Relaxed point defects in In3GaO6 (R-3)

Each is one defect in a periodic cell, named by the atoms that it adds and removes. Nearby atoms may have rearranged, and its site needn't be the most stable one. Unless it was free, the lattice is the bulk crystal's, which may come from another functional.

One interstitial P atom (Ga8In24O48P, charge +5), loosely relaxed in r2SCAN:
81
Lattice="0 0 -10.5782 -8.9399 5.1615 -3.5261 8.9399 5.1615 -3.5261" pbc="T T T"
O 0.484 9.053 -15.928
In -1.662 8.266 -15.534
O 2.815 7.897 -14.858
O -0.883 9.27 -13.767
O 3.707 4.135 -13.329
O 0.562 3.678 -12.891
O -1.509 5.328 -12.938
In -3.562 5.725 -12.877
O 0.912 6.367 -12.923
In 2.229 8.019 -12.819
In 5.215 5.669 -12.689
O 7.596 5.381 -12.399
Ga 4.348 2.561 -12.323
In -6.321 4.75 -12.014
In -1.387 3.42 -11.941
In 2.139 4.819 -11.889
O -5.312 6.562 -11.915
O -2.791 7.625 -11.945
O 3.467 6.537 -11.809
In -0.767 7.067 -11.835
O -3.491 3.999 -11.381
O 0.647 8.719 -11.364
O 5.433 3.935 -11.33
O 2.659 2.735 -11.223
Ga 0.001 0.001 -10.465
O -7.573 4.925 -10.25
O -1.013 3.957 -9.948
O 1.726 5.048 -9.804
O -0.654 6.834 -9.776
O -3.86 6.355 -9.414
O 5.056 6.353 -9.398
O 2.904 7.999 -9.366
In -3.177 4.379 -9.349
In 5.827 4.386 -9.29
In 2.3 2.974 -9.163
In 0.822 8.314 -9.172
O 0.86 1.059 -8.878
Ga 0.042 5.28 -8.795
In -0.953 2.473 -8.487
Ga 8.936 5.161 -8.543
O -3.027 2.443 -8.39
O -5.208 4.095 -8.417
In 3.103 6.063 -8.364
In -2.269 7.415 -8.415
O 3.925 4.052 -8.283
In -5.739 6.127 -8.312
O -0.944 9.101 -8.091
O -1.72 5.305 -7.854
O 0.69 3.655 -7.805
O 7.223 5.406 -7.837
P 0.004 0.005 -7.685
O 1.038 6.654 -7.697
Ga -4.556 2.63 -7.108
Ga 4.553 2.631 -7.106
O -0.467 1.303 -6.719
O -2.915 7.475 -6.421
O -5.59 6.344 -6.253
O 3.507 6.305 -6.277
O 2.97 2.77 -5.872
O -3.573 3.806 -5.891
In 0.88 3.084 -5.766
O 5.473 3.811 -5.842
In -2.203 5.387 -5.823
In 6.788 5.456 -5.644
In 1.423 6.844 -5.637
Ga 4.55 7.647 -5.27
O -0.943 3.77 -4.888
In -5.286 4.655 -4.892
O -0.601 6.484 -4.86
In -2.44 2.296 -4.784
In 3.697 4.605 -4.837
O 1.545 4.897 -4.757
O -7.408 4.956 -4.566
O 1.065 1.363 -4.311
O -3.734 6.186 -4.33
O 5.243 6.098 -4.171
Ga 0.001 5.065 -3.577
O -5.009 4.061 -2.898
O -2.696 2.313 -2.724
In 1.33 1.718 -2.119
O -0.586 1.431 -1.037

One interstitial P atom (Ga8In24O48P, charge +4, atomic moments summing to 0.7 μB), loosely relaxed in r2SCAN:
81
Lattice="0 0 -10.5782 -8.9399 5.1615 -3.5261 8.9399 5.1615 -3.5261" pbc="T T T"
O 0.486 9.052 -15.921
In -1.664 8.266 -15.538
O 2.819 7.896 -14.859
O -0.885 9.268 -13.764
O 3.704 4.133 -13.332
O 0.563 3.678 -12.894
O -1.508 5.328 -12.941
In -3.561 5.725 -12.877
O 0.913 6.367 -12.928
In 2.229 8.02 -12.82
In 5.216 5.667 -12.691
O 7.597 5.382 -12.393
Ga 4.345 2.559 -12.325
In -6.32 4.749 -12.016
In -1.385 3.422 -11.942
In 2.137 4.819 -11.892
O -5.313 6.563 -11.915
O -2.795 7.623 -11.944
O 3.467 6.536 -11.812
In -0.767 7.068 -11.837
O -3.492 3.999 -11.382
O 0.651 8.718 -11.361
O 5.429 3.933 -11.33
O 2.658 2.734 -11.225
Ga 0.001 0.001 -10.455
O -7.571 4.924 -10.243
O -1.01 3.964 -9.951
O 1.726 5.051 -9.806
O -0.656 6.837 -9.776
In -3.177 4.379 -9.35
O -3.86 6.355 -9.416
O 5.056 6.352 -9.403
O 2.903 7.999 -9.369
In 5.827 4.384 -9.292
In 2.297 2.973 -9.165
In 0.821 8.319 -9.169
O 0.863 1.059 -8.872
Ga 0.043 5.284 -8.796
In -0.952 2.475 -8.489
Ga 8.937 5.161 -8.535
O -3.027 2.442 -8.391
O -5.205 4.093 -8.417
In 3.103 6.064 -8.366
In -2.272 7.415 -8.416
O 3.923 4.053 -8.286
In -5.74 6.126 -8.313
O -0.947 9.1 -8.078
O -1.719 5.304 -7.855
O 0.69 3.66 -7.805
O 7.22 5.402 -7.835
P 0.005 0.004 -7.678
O 1.037 6.656 -7.699
Ga -4.555 2.629 -7.11
Ga 4.553 2.631 -7.109
O -0.467 1.304 -6.715
O -2.924 7.472 -6.424
O -5.591 6.34 -6.252
O 3.51 6.304 -6.28
O 2.971 2.77 -5.876
O -3.573 3.806 -5.894
In 0.879 3.084 -5.767
O 5.475 3.812 -5.845
In -2.203 5.387 -5.823
In 6.793 5.455 -5.642
In 1.424 6.846 -5.639
Ga 4.553 7.646 -5.272
O -0.943 3.774 -4.887
In -5.285 4.652 -4.892
O -0.601 6.484 -4.861
In -2.438 2.294 -4.786
In 3.698 4.604 -4.84
O 1.547 4.898 -4.759
O -7.407 4.955 -4.554
O 1.063 1.368 -4.308
O -3.735 6.187 -4.33
O 5.244 6.098 -4.173
Ga 0.002 5.066 -3.58
O -5.003 4.056 -2.901
O -2.692 2.313 -2.724
In 1.327 1.715 -2.118
O -0.587 1.433 -1.026

One interstitial F atom (FGa8In24O48, charge -1), loosely relaxed in r2SCAN:
81
Lattice="0 0 -10.5782 -8.9399 5.1615 -3.5261 8.9399 5.1615 -3.5261" pbc="T T T"
In -1.311 8.675 -15.443
O 2.703 7.945 -14.844
Ga 0 5.196 -14.085
O -5.193 4.177 -13.366
O 3.786 4.166 -13.384
O -1.086 8.823 -13.266
O 7.343 5.367 -13.095
O 0.596 3.748 -12.855
O -1.548 5.366 -12.846
In 5.28 5.69 -12.793
O 0.956 6.39 -12.848
In -3.688 5.673 -12.736
In 2.294 8.081 -12.74
Ga -4.511 2.608 -12.337
Ga 4.512 2.606 -12.337
In -1.391 3.42 -11.917
In 2.208 4.84 -11.925
In -6.856 4.853 -11.917
In -0.829 7.207 -11.887
O -5.469 6.509 -11.792
O 3.534 6.518 -11.81
O -2.98 7.502 -11.769
O 2.807 2.795 -11.331
O -3.469 3.97 -11.287
O 5.527 4.011 -11.319
O 0.703 8.733 -11.306
O 1.713 4.965 -9.859
O -1.02 3.74 -9.841
O -0.698 6.691 -9.841
O -7.098 4.973 -9.738
O 0.975 1.283 -9.57
In 2.287 2.907 -9.267
O -3.871 6.302 -9.318
O 5.054 6.301 -9.32
O 2.946 7.936 -9.327
In 0.825 8.23 -9.253
In -3.067 4.295 -9.21
In 5.851 4.298 -9.215
Ga -0.001 5.115 -8.813
In -0.774 1.962 -8.391
In -5.827 6.004 -8.359
In 3.086 5.993 -8.399
In -2.265 7.411 -8.39
O -0.946 9.087 -8.394
O -2.901 2.334 -8.268
O 3.876 4.006 -8.285
O -5.005 3.994 -8.244
O 0.709 3.532 -7.793
O -1.702 5.335 -7.761
O 7.21 5.349 -7.78
O 1.016 6.496 -7.806
F 0.001 0.002 -7.687
Ga -4.44 2.567 -7.03
Ga 4.441 2.566 -7.029
O -5.445 6.376 -6.314
O 3.442 6.361 -6.332
O -2.727 7.572 -6.315
O -0.757 1.692 -6.213
O 0.622 8.84 -6.043
O 2.928 2.797 -5.793
O -3.52 3.822 -5.792
O 5.398 3.806 -5.802
In 0.796 3.109 -5.689
In -2.184 5.522 -5.684
In 6.714 5.496 -5.727
In 1.374 6.893 -5.742
Ga 0.001 0.002 -5.331
In -5.284 4.659 -4.864
In 3.646 4.657 -4.873
O -7.396 4.962 -4.868
In -2.285 2.277 -4.833
O 1.53 4.966 -4.761
O -0.955 3.993 -4.718
O -0.569 6.646 -4.743
O 1.025 1.405 -4.254
O 5.117 6.198 -4.279
O -3.769 6.184 -4.235
O -2.797 2.422 -2.788
In 1.401 1.763 -2.201
O -0.599 1.44 -1.342
Ga 0 0.003 -0.115

One interstitial F atom (FGa8In24O48, charge +1), loosely relaxed in r2SCAN:
81
Lattice="0 0 -10.5782 -8.9399 5.1615 -3.5261 8.9399 5.1615 -3.5261" pbc="T T T"
O 0.604 8.86 -16.397
In -1.389 8.539 -15.601
O 2.756 7.892 -14.822
F -0.934 8.482 -13.45
O -5.18 4.121 -13.366
O 3.796 4.114 -13.348
O 7.394 5.326 -12.988
O 0.594 3.691 -12.87
O -1.553 5.295 -12.891
In -3.671 5.644 -12.774
In 5.283 5.638 -12.762
O 0.948 6.327 -12.849
In 2.299 7.999 -12.752
Ga 0.104 10.233 -12.158
In -1.383 3.371 -11.931
In -6.749 4.802 -11.881
In 2.201 4.781 -11.905
O -5.404 6.481 -11.796
O 3.528 6.463 -11.788
In -0.806 7.005 -11.811
O -2.882 7.533 -11.844
O 2.781 2.723 -11.305
O -3.455 3.94 -11.316
O 5.587 3.919 -11.297
O 0.647 8.627 -11.305
Ga -4.441 7.727 -10.593
Ga 4.486 7.705 -10.577
O 8.017 5.602 -10.195
O -1.006 3.758 -9.879
O -7.2 4.908 -9.785
O 1.717 4.929 -9.834
O -0.68 6.66 -9.781
O 0.966 1.181 -9.363
O -3.859 6.273 -9.376
O 5.064 6.292 -9.317
O 2.934 7.901 -9.34
In 2.306 2.867 -9.238
In -3.092 4.273 -9.248
In 5.89 4.331 -9.243
In 0.829 8.181 -9.204
Ga 0.016 5.096 -8.778
In -0.825 2.039 -8.548
In -5.809 5.982 -8.409
In 3.097 5.96 -8.384
In -2.273 7.353 -8.395
O -2.942 2.324 -8.334
O -5.051 3.974 -8.277
O 3.915 3.979 -8.305
O -0.928 9.026 -8.287
O 0.711 3.505 -7.798
O -1.715 5.274 -7.779
O 7.271 5.29 -7.776
O 1.028 6.482 -7.758
Ga 0.04 10.28 -7.089
O -0.942 1.891 -6.377
O -5.503 6.328 -6.338
O 3.466 6.314 -6.313
O -2.787 7.496 -6.348
O 2.955 2.763 -5.815
O -3.544 3.785 -5.806
O 5.434 3.765 -5.812
In 0.851 3.128 -5.718
In -2.194 5.439 -5.716
In 6.755 5.431 -5.68
In 1.405 6.865 -5.702
Ga -4.465 7.696 -5.284
Ga 4.458 7.708 -5.266
In -5.295 4.614 -4.865
In -2.364 2.274 -4.772
O -0.935 3.902 -4.753
In 3.68 4.611 -4.85
O -7.404 4.917 -4.811
O -0.584 6.558 -4.8
O 1.559 4.931 -4.74
O 0.995 1.399 -4.303
O -3.779 6.129 -4.266
O 5.159 6.13 -4.249
Ga 0.006 5.13 -3.533
O -2.765 2.334 -2.749
In 1.396 1.718 -2.199
O -0.568 1.391 -1.262

One interstitial F atom (FGa8In24O48, charge +3), loosely relaxed in r2SCAN:
81
Lattice="0 0 -10.5782 -8.9399 5.1615 -3.5261 8.9399 5.1615 -3.5261" pbc="T T T"
O 0.569 8.866 -16.394
In -1.336 8.561 -15.396
O -3.847 6.202 -14.774
O 2.748 7.888 -14.822
O -5.196 4.156 -13.331
O -0.986 8.906 -13.326
O 0.6 3.712 -12.864
O -1.54 5.35 -12.91
O 7.421 5.419 -12.823
In 5.302 5.53 -12.803
O 0.984 6.343 -12.808
In 2.294 8.021 -12.758
In -3.671 5.683 -12.74
Ga 0.056 10.203 -12.248
In -1.374 3.427 -11.958
In -6.734 4.793 -11.875
In 2.252 4.807 -11.939
In -0.811 7.151 -11.874
O 3.699 6.522 -11.843
O -2.906 7.519 -11.774
O -5.392 6.49 -11.726
O -3.457 3.96 -11.357
O 2.771 2.757 -11.343
O 5.539 3.912 -11.333
O 0.689 8.638 -11.247
Ga 4.379 7.79 -10.482
O -1.056 3.81 -9.855
O 1.786 4.967 -9.878
O -7.218 4.92 -9.796
O -0.81 6.631 -9.705
O 1.091 1.156 -9.451
In -3.186 4.386 -9.397
O 5.104 6.322 -9.375
In 2.422 2.864 -9.282
O 2.885 7.894 -9.29
In 5.895 4.306 -9.243
O -3.833 6.343 -9.247
In 0.785 8.181 -9.186
Ga 0.127 5.093 -8.893
In -0.602 2.055 -8.667
In -5.858 6 -8.376
In 3.12 5.971 -8.37
In -2.332 7.545 -8.379
O -5.028 3.99 -8.303
O 3.944 4.01 -8.308
O -0.96 9.115 -8.295
O -2.766 2.662 -8.019
O 0.805 3.504 -7.845
O 7.278 5.439 -7.835
O 0.975 6.455 -7.765
O -1.783 4.812 -7.558
O -1.754 3.412 -7.219
Ga 0.034 10.273 -7.083
Ga 4.492 2.598 -7.039
F -0.56 1.393 -6.529
O -5.513 6.327 -6.32
O 3.451 6.348 -6.317
O -2.705 7.445 -6.33
O 5.422 3.868 -5.85
O 2.977 2.779 -5.795
In 0.884 3.12 -5.732
O -3.641 3.837 -5.664
In 6.765 5.528 -5.722
In 1.377 6.875 -5.707
In -2.269 5.482 -5.464
Ga -4.482 7.7 -5.304
Ga 4.441 7.728 -5.285
In 3.663 4.663 -4.876
In -2.374 2.29 -4.777
O -0.92 3.837 -4.788
In -5.377 4.663 -4.793
O -7.455 4.923 -4.838
O 1.547 4.943 -4.759
O -0.58 6.551 -4.721
O 0.972 1.397 -4.324
O 5.182 6.173 -4.228
Ga 0.05 5.129 -3.509
O 3.8 4.099 -2.822
O -2.78 2.393 -2.75
In 1.362 1.727 -2.216
O -0.59 1.448 -1.185

One interstitial F atom (FGa8In24O48, atomic moments summing to 0.9 μB), loosely relaxed in r2SCAN:
81
Lattice="0 0 -10.5782 -8.9399 5.1615 -3.5261 8.9399 5.1615 -3.5261" pbc="T T T"
Ga -4.428 7.761 -15.862
In -1.313 8.661 -15.453
O 2.706 7.947 -14.848
Ga 0 5.193 -14.083
O -5.192 4.177 -13.366
O 3.791 4.164 -13.372
O -1.084 8.824 -13.266
O 7.342 5.371 -13.096
O 0.595 3.747 -12.853
O -1.55 5.365 -12.849
In 5.273 5.696 -12.789
O 0.952 6.392 -12.844
In -3.687 5.674 -12.74
In 2.296 8.075 -12.749
Ga -4.507 2.61 -12.337
In -1.39 3.418 -11.922
In 2.201 4.84 -11.919
In -6.847 4.852 -11.92
In -0.835 7.198 -11.884
O -5.468 6.509 -11.792
O 3.53 6.517 -11.807
O -2.978 7.502 -11.771
O 2.806 2.796 -11.326
O -3.466 3.969 -11.289
O 5.54 4.014 -11.318
O 0.69 8.736 -11.316
F 8.928 5.164 -11.22
O 1.714 4.967 -9.85
O -1.018 3.741 -9.842
O -0.685 6.699 -9.837
O -7.107 4.971 -9.744
O 0.972 1.281 -9.567
In 2.291 2.909 -9.264
O -3.87 6.303 -9.319
O 5.053 6.305 -9.321
O 2.941 7.938 -9.332
In 0.827 8.234 -9.254
In -3.07 4.299 -9.21
In 5.847 4.302 -9.206
Ga -0.001 5.115 -8.812
In -0.779 1.974 -8.392
In -5.824 6.004 -8.361
In 3.091 5.996 -8.401
In -2.269 7.414 -8.386
O -0.945 9.087 -8.389
O -2.903 2.336 -8.272
O -5.011 3.994 -8.252
O 3.877 4.006 -8.281
O 0.707 3.531 -7.794
O -1.698 5.339 -7.767
O 7.213 5.354 -7.787
O 1.022 6.498 -7.799
Ga -4.444 2.57 -7.033
Ga 4.442 2.566 -7.027
O -5.452 6.377 -6.313
O 3.443 6.357 -6.326
O -2.727 7.573 -6.312
O -0.756 1.695 -6.217
O 0.621 8.842 -6.041
O 2.927 2.794 -5.793
O -3.522 3.823 -5.799
O 5.4 3.807 -5.802
In 0.799 3.111 -5.685
In -2.183 5.518 -5.689
In 6.717 5.493 -5.735
In 1.377 6.89 -5.729
Ga -0.004 0.01 -5.33
In 3.648 4.644 -4.865
In -5.281 4.658 -4.865
O -7.394 4.962 -4.864
In -2.289 2.283 -4.833
O 1.535 4.963 -4.753
O -0.954 3.991 -4.72
O -0.567 6.642 -4.745
O 1.024 1.4 -4.255
O 5.117 6.191 -4.279
O -3.768 6.184 -4.239
O -2.798 2.416 -2.787
In 1.4 1.766 -2.201
O -0.599 1.437 -1.339
Ga 0.002 0.003 -0.122

One interstitial F atom (FGa8In24O48, charge +2, atomic moments summing to 0.9 μB), loosely relaxed in r2SCAN:
81
Lattice="0 0 -10.5782 -8.9399 5.1615 -3.5261 8.9399 5.1615 -3.5261" pbc="T T T"
O 0.592 8.858 -16.383
Ga 4.452 7.708 -15.841
In -1.395 8.52 -15.589
O 2.75 7.902 -14.816
O -5.189 4.115 -13.369
F -0.99 8.545 -13.406
O 3.798 4.115 -13.341
O 7.395 5.325 -12.957
O 0.591 3.691 -12.873
O -1.562 5.297 -12.923
In -3.685 5.637 -12.78
In 5.279 5.636 -12.758
O 0.941 6.326 -12.843
In 2.304 7.978 -12.75
In -1.395 3.381 -11.963
Ga 0.135 10.207 -12.041
In -6.751 4.8 -11.887
In 2.197 4.78 -11.895
O -5.418 6.476 -11.786
O 3.534 6.457 -11.779
In -0.815 6.987 -11.807
O -2.897 7.502 -11.822
O 2.787 2.731 -11.297
O -3.458 3.941 -11.326
O 5.593 3.924 -11.282
O 0.665 8.595 -11.281
Ga -4.452 7.707 -10.575
Ga 4.483 7.705 -10.58
O -1.014 3.822 -9.923
O -7.22 4.903 -9.769
O 1.718 4.925 -9.816
O -0.684 6.674 -9.773
O 0.97 1.181 -9.387
O -3.87 6.279 -9.352
In -3.106 4.293 -9.259
O 5.092 6.273 -9.332
O 2.947 7.892 -9.331
In 2.307 2.863 -9.237
In 5.82 4.268 -9.216
In 0.836 8.165 -9.181
Ga 0.009 5.116 -8.773
In -0.832 2.095 -8.711
In -5.806 5.988 -8.388
In 3.1 5.964 -8.374
In -2.276 7.363 -8.389
O -2.932 2.343 -8.34
O -5.065 3.974 -8.284
O 3.892 3.972 -8.276
O -0.933 9.037 -8.297
O 0.677 3.486 -7.798
O -1.718 5.275 -7.779
O 7.273 5.306 -7.843
O 1.028 6.477 -7.744
Ga 0.034 10.259 -7.091
O -0.619 0.5 -6.72
O -0.937 1.817 -6.513
O -5.516 6.326 -6.328
O 3.467 6.314 -6.305
O -2.789 7.5 -6.344
O 2.955 2.763 -5.8
O -3.537 3.773 -5.811
O 5.437 3.772 -5.825
In 0.882 3.172 -5.718
In -2.199 5.44 -5.72
In 6.749 5.435 -5.684
In 1.407 6.871 -5.694
Ga -4.466 7.695 -5.285
In -5.297 4.61 -4.865
In -2.378 2.274 -4.767
O -0.926 3.859 -4.786
In 3.692 4.617 -4.841
O -7.411 4.911 -4.817
O -0.587 6.547 -4.789
O 1.565 4.944 -4.729
O 0.98 1.429 -4.301
O -3.783 6.127 -4.27
O 5.165 6.137 -4.242
Ga 0.008 5.126 -3.534
O -2.771 2.321 -2.755
In 1.394 1.726 -2.173
O -0.582 1.399 -1.244

One interstitial C atom (CGa8In24O48, charge +2), loosely relaxed in r2SCAN:
81
Lattice="0 0 -10.5782 -8.9399 5.1615 -3.5261 8.9399 5.1615 -3.5261" pbc="T T T"
O 0.588 8.841 -16.608
Ga -4.411 7.767 -15.847
In -1.338 8.632 -15.607
O 2.682 8.018 -14.854
O 5.087 6.216 -14.819
O -0.819 9.295 -13.512
O -5.18 4.17 -13.404
O 3.791 4.171 -13.351
O 7.36 5.392 -13.081
O -1.544 5.329 -12.904
O 0.923 6.403 -12.872
O 0.608 3.757 -12.849
In -3.668 5.681 -12.78
In 5.266 5.706 -12.77
In 2.231 8.07 -12.8
Ga -4.521 2.621 -12.321
In -6.807 4.852 -12.088
In -1.397 3.415 -11.935
In 2.207 4.853 -11.896
O -2.846 7.594 -11.89
O -5.418 6.506 -11.799
O 3.508 6.555 -11.825
In -0.802 7.073 -11.831
O 2.84 2.811 -11.292
O -3.474 3.998 -11.314
O 5.6 3.991 -11.326
O 0.671 8.667 -11.245
Ga 4.446 7.754 -10.595
O -7.622 4.982 -9.985
O -1.02 3.752 -9.877
O 1.719 4.958 -9.826
O -0.683 6.668 -9.807
O 0.991 1.257 -9.565
O -3.843 6.322 -9.379
In -3.086 4.307 -9.253
In 5.869 4.358 -9.273
O 5.082 6.325 -9.347
O 2.948 7.92 -9.326
In 2.308 2.912 -9.243
In 0.841 8.162 -9.149
Ga -0.007 5.098 -8.795
In -0.794 2.003 -8.557
O -5.154 4.062 -8.363
In 3.099 5.988 -8.369
In -2.26 7.407 -8.409
O -0.951 9.089 -8.399
O -2.922 2.378 -8.273
O 3.922 4.01 -8.298
In -5.727 6.092 -8.306
O 0.657 3.48 -7.803
O -1.725 5.316 -7.789
O 1.014 6.461 -7.766
O 7.16 5.407 -7.715
Ga 4.491 2.595 -7.069
C 0.005 0.018 -7.011
O -0.488 1.249 -6.442
O -2.738 7.565 -6.35
O -5.433 6.398 -6.281
O 3.433 6.36 -6.298
O -3.553 3.836 -5.856
O 2.934 2.761 -5.819
O 5.383 3.81 -5.799
In 0.837 3.062 -5.747
In -2.185 5.498 -5.727
In 1.367 6.871 -5.716
In 6.645 5.514 -5.62
In -5.284 4.664 -4.885
O -7.397 4.955 -4.873
In -2.414 2.322 -4.781
O -0.942 3.832 -4.834
In 3.634 4.646 -4.843
O 1.51 4.923 -4.772
O -0.597 6.604 -4.744
Ga -0.006 0.004 -4.625
O -3.741 6.171 -4.263
O 1.099 1.412 -4.187
Ga 8.938 5.161 -3.671
Ga 0.002 5.136 -3.54
O -2.823 2.421 -2.755
In 1.451 1.811 -2.093
O -0.595 1.44 -1.347

One interstitial C atom (CGa8In24O48, charge +4), loosely relaxed in r2SCAN:
81
Lattice="0 0 -10.5782 -8.9399 5.1615 -3.5261 8.9399 5.1615 -3.5261" pbc="T T T"
Ga -4.372 7.78 -15.838
In -1.362 8.581 -15.715
O 2.661 8.073 -14.861
O 5.038 6.245 -14.773
O -0.785 9.29 -13.612
O 3.782 4.175 -13.311
O 7.397 5.393 -13.122
O -1.538 5.34 -12.928
O 0.925 6.452 -12.873
O 0.622 3.813 -12.811
In -3.653 5.703 -12.824
In 2.23 8.096 -12.788
In 5.269 5.701 -12.746
Ga -4.551 2.649 -12.313
In -6.751 4.856 -12.19
In -1.407 3.412 -11.998
O -2.82 7.608 -11.888
In 2.209 4.908 -11.845
O -5.414 6.507 -11.826
O 3.514 6.575 -11.808
In -0.794 7.078 -11.822
O -3.498 4.027 -11.354
O 5.657 3.985 -11.334
O 2.887 2.84 -11.246
O 0.651 8.686 -11.205
Ga 4.469 7.738 -10.587
O -7.658 5 -10.093
O -1.029 3.745 -9.951
O 1.724 4.964 -9.784
O -0.672 6.618 -9.809
O 0.971 1.225 -9.603
O -3.854 6.324 -9.4
In -3.114 4.31 -9.295
In 5.898 4.347 -9.26
O 5.126 6.297 -9.341
O 2.988 7.879 -9.285
In 2.303 2.913 -9.22
In 0.901 7.984 -9.143
Ga -0.019 5.06 -8.786
In -0.828 2.054 -8.663
O -0.912 9.129 -8.627
In -2.251 7.404 -8.472
O -5.179 4.078 -8.359
O -2.927 2.383 -8.302
O 3.938 3.995 -8.285
In 3.144 5.958 -8.318
In -5.73 6.1 -8.294
O 0.621 3.432 -7.81
O -1.74 5.284 -7.827
O 7.207 5.418 -7.675
O 1.013 6.402 -7.718
Ga 4.47 2.585 -7.064
Ga -8.928 5.163 -7.049
C -0.003 0.001 -6.55
O -0.506 1.193 -6.567
O -2.727 7.564 -6.425
O -5.395 6.435 -6.281
O 3.433 6.353 -6.257
O 0.573 8.875 -6.075
O -3.549 3.824 -5.875
O 2.893 2.739 -5.819
O 5.329 3.799 -5.764
In -2.177 5.474 -5.77
In 0.818 3.047 -5.737
In 1.369 6.877 -5.692
In 6.467 5.549 -5.619
O -7.462 4.972 -5.128
In -5.287 4.675 -4.95
In -2.412 2.311 -4.768
O -0.94 3.801 -4.836
In 3.589 4.624 -4.794
O 1.491 4.918 -4.759
O -0.6 6.598 -4.775
O -3.707 6.178 -4.302
O 1.095 1.387 -4.156
Ga 0.004 5.159 -3.538
O -5.189 4.183 -2.902
O -2.874 2.438 -2.757
In 1.572 1.956 -2.093
O -0.579 1.389 -1.581
Ga -0.003 0.005 -0.261

One interstitial C atom (CGa8In24O48), loosely relaxed in r2SCAN:
81
Lattice="0 0 -10.5782 -8.9399 5.1615 -3.5261 8.9399 5.1615 -3.5261" pbc="T T T"
O 0.601 8.901 -16.393
In -1.38 8.602 -15.444
O 2.748 7.927 -14.825
Ga 0.01 5.207 -14.079
O -5.177 4.169 -13.362
O 3.77 4.154 -13.37
O -1.065 8.786 -13.344
O 7.36 5.272 -13.068
O 0.592 3.746 -12.851
O -1.552 5.376 -12.868
In 5.271 5.661 -12.767
O 0.96 6.387 -12.834
In -3.677 5.694 -12.747
In 2.319 8.056 -12.743
Ga -4.498 2.605 -12.283
Ga 4.476 2.589 -12.339
Ga 0.025 10.23 -12.29
In -1.38 3.453 -11.925
In 2.204 4.829 -11.9
In -6.762 4.859 -11.897
In -0.825 7.183 -11.89
O -5.425 6.531 -11.777
O 3.529 6.507 -11.783
O -2.945 7.525 -11.765
O 2.778 2.78 -11.316
O -3.467 4.006 -11.282
O 5.495 3.994 -11.3
O 0.709 8.72 -11.307
O -0.998 3.8 -9.877
O -7.115 4.937 -9.81
O 1.723 4.969 -9.826
O -0.682 6.694 -9.835
O 1.057 1.2 -9.539
O -3.879 6.318 -9.31
O 5.072 6.314 -9.312
O 2.955 7.929 -9.328
In 0.841 8.198 -9.259
In 2.318 2.911 -9.242
In -3.092 4.324 -9.215
In 5.87 4.31 -9.209
Ga 0.016 5.137 -8.782
In -0.779 2.016 -8.716
O -2.938 2.35 -8.379
In -5.848 6.017 -8.389
In 3.101 6 -8.383
In -2.26 7.399 -8.377
O -0.912 9.054 -8.351
O 3.902 4.021 -8.269
O -5.035 4.013 -8.234
O 0.712 3.535 -7.783
O -1.699 5.329 -7.766
O 7.213 5.39 -7.75
O 1.022 6.527 -7.766
Ga 0.044 10.255 -7.13
Ga -4.425 2.569 -7.043
Ga 4.475 2.589 -7.022
C -0.577 1.069 -6.737
O -1.205 2.132 -6.356
O -5.5 6.375 -6.327
O 3.466 6.371 -6.318
O -2.758 7.545 -6.311
O 2.939 2.818 -5.797
O -3.539 3.83 -5.782
O 5.426 3.807 -5.781
In 0.839 3.217 -5.679
In -2.183 5.494 -5.691
In 6.747 5.476 -5.66
In 1.396 6.922 -5.709
In -5.302 4.665 -4.869
In 3.673 4.665 -4.854
O -7.411 4.932 -4.869
O -0.57 6.611 -4.774
In -2.426 2.336 -4.664
O -0.937 3.974 -4.676
O 1.561 5.005 -4.729
O 0.981 1.46 -4.314
O -3.786 6.177 -4.246
O 5.139 6.18 -4.242
O -2.786 2.414 -2.672
In 1.379 1.758 -2.205
O -0.585 1.443 -1.244

One interstitial C atom (CGa8In24O48, charge +1, atomic moments summing to 0.7 μB), loosely relaxed in r2SCAN:
81
Lattice="0 0 -10.5782 -8.9399 5.1615 -3.5261 8.9399 5.1615 -3.5261" pbc="T T T"
O 0.599 8.895 -16.371
In -1.375 8.586 -15.419
O 2.754 7.929 -14.812
Ga 0.013 5.189 -14.096
O -5.19 4.169 -13.362
O 3.773 4.155 -13.359
O -1.031 8.829 -13.306
O 7.389 5.315 -12.97
O 0.584 3.733 -12.877
O -1.561 5.376 -12.917
In -3.691 5.699 -12.763
In 5.274 5.654 -12.751
O 0.957 6.373 -12.833
In 2.328 8.03 -12.735
Ga -4.496 2.604 -12.28
Ga 4.47 2.589 -12.337
Ga 0.076 10.171 -12.211
In -1.395 3.47 -11.961
In -6.758 4.849 -11.877
In 2.194 4.822 -11.893
In -0.821 7.157 -11.879
O -5.433 6.53 -11.769
O 3.539 6.496 -11.765
O -2.939 7.521 -11.779
O 2.765 2.773 -11.311
O -3.472 4.016 -11.302
O 5.509 3.98 -11.284
O 0.741 8.673 -11.269
O -1.012 3.895 -9.932
O -7.148 4.925 -9.781
O 1.719 4.962 -9.809
O -0.687 6.727 -9.816
O 1.012 1.211 -9.464
O -3.884 6.337 -9.307
O 5.09 6.321 -9.316
O 2.96 7.935 -9.312
In 2.319 2.908 -9.238
In 5.868 4.309 -9.2
In -3.11 4.356 -9.238
In 0.843 8.199 -9.215
In -0.818 2.115 -8.845
Ga 0.008 5.167 -8.783
O -2.927 2.379 -8.403
In -5.841 6.017 -8.388
In 3.109 6.005 -8.377
In -2.267 7.418 -8.371
O 3.901 4.022 -8.269
O -0.92 9.079 -8.32
O -5.036 4.014 -8.243
O 0.643 3.492 -7.797
O -1.707 5.336 -7.773
O 7.266 5.431 -7.78
O 1.027 6.517 -7.75
Ga 0.043 10.254 -7.096
Ga -4.433 2.579 -7.047
Ga 4.484 2.593 -7.027
C -0.568 0.984 -6.78
O -1.23 1.968 -6.483
O -5.521 6.376 -6.33
O 3.472 6.37 -6.308
O -2.755 7.563 -6.306
O 2.952 2.821 -5.794
O -3.534 3.833 -5.796
O 5.44 3.826 -5.806
In 0.88 3.228 -5.698
In -2.188 5.501 -5.706
In 6.76 5.49 -5.665
In 1.406 6.922 -5.697
In -5.306 4.668 -4.867
O -0.926 3.912 -4.751
In 3.692 4.671 -4.846
O -7.419 4.946 -4.842
O -0.574 6.59 -4.772
In -2.437 2.35 -4.68
O 1.566 5.001 -4.729
O 0.958 1.444 -4.343
O -3.792 6.174 -4.261
O 5.16 6.181 -4.229
O -2.785 2.403 -2.685
In 1.367 1.755 -2.204
O -0.594 1.465 -1.189
